Relaxed point defects in Sr4V3O10 (I4/mmm)

Each is one defect in a periodic cell, named by the atoms that it adds and removes. Nearby atoms may have rearranged, and its site needn't be the most stable one. Unless it was free, the lattice is the bulk crystal's, which may come from another functional.

One O vacancy (O49Sr20V15, net moment 17 μB), relaxed in r2SCAN:
84
Lattice="-1.9147 -1.9147 13.9809 9.5737 5.7442 -13.9809 -1.9147 9.5737 -13.9809" pbc="T T T"
O 7.665 13.483 -24.194
Sr 5.681 13.343 -22.321
O 5.75 13.407 -19.868
Sr 7.682 11.479 -19.651
Sr 3.792 11.455 -19.65
V 5.739 13.399 -17.995
V 5.735 9.598 -17.863
O 5.743 11.503 -17.879
O 7.656 9.577 -17.826
O 1.917 11.488 -17.815
Sr 7.614 7.703 -15.916
O 1.834 9.583 -15.866
O 5.757 9.661 -15.864
Sr 3.791 11.436 -15.919
O 5.737 13.398 -15.912
V 5.742 13.402 -14.208
O 5.754 7.676 -14.009
V 1.928 9.587 -13.974
O 3.813 9.582 -14.008
V 5.759 9.557 -13.973
O -0.09 9.579 -13.845
O 5.749 11.581 -13.832
Sr 3.828 7.659 -12.083
Sr 7.603 7.706 -12.066
O 1.931 9.554 -12.081
O 5.725 9.554 -12.081
Sr 3.782 11.429 -12.068
O 7.743 5.738 -10.219
O -0.083 9.579 -10.221
O 3.807 5.744 -10.111
V 5.758 5.766 -10.127
O 5.748 7.637 -10.113
O 1.909 7.68 -10.112
V 1.896 9.553 -10.128
O 3.849 9.573 -10.114
V 5.726 9.586 -10.127
Sr 0.059 7.591 -8.314
Sr 3.825 7.66 -8.328
O 1.889 5.695 -8.142
O 5.795 5.72 -8.148
O 1.859 9.598 -8.148
O 5.77 9.619 -8.147
O 0.002 3.845 -5.84
O 3.817 3.828 -5.837
O 3.828 7.64 -5.85
O 0.009 7.661 -5.836
Sr 5.733 5.775 -5.671
Sr 1.919 5.73 -5.643
V 0.004 3.811 -3.868
V 3.862 3.848 -3.867
O 5.772 3.828 -3.891
V -0.021 7.64 -3.867
O -1.944 7.66 -3.879
O 1.907 3.831 -3.813
O 3.84 5.737 -3.822
O -0.007 5.753 -3.82
O 1.927 7.655 -3.824
Sr 1.954 1.964 -1.929
O -0.016 3.75 -1.882
O 3.921 3.82 -1.885
Sr -1.872 5.706 -1.934
Sr 1.918 5.744 -1.907
O 3.83 1.914 0.014
O -1.915 3.83 0.018
V -0.015 3.847 0.008
O 1.932 3.821 -0.031
V 3.817 3.815 0.008
O -0.01 5.728 -0.026
O -0.004 1.823 0.142
O 5.835 3.825 0.145
Sr 1.962 1.974 1.914
O 0.021 3.847 1.9
O 3.81 3.849 1.9
Sr -1.857 5.696 1.915
O -0.005 1.834 3.768
O 3.827 1.914 3.822
O -1.914 3.829 3.824
V 0.019 3.814 3.858
V 0.002 0 4.155
Sr -1.97 1.977 5.665
Sr 1.978 1.979 5.667
O 0.004 0.002 5.893
Sr 0.026 0.032 8.384
O -1.919 -0.015 10.096
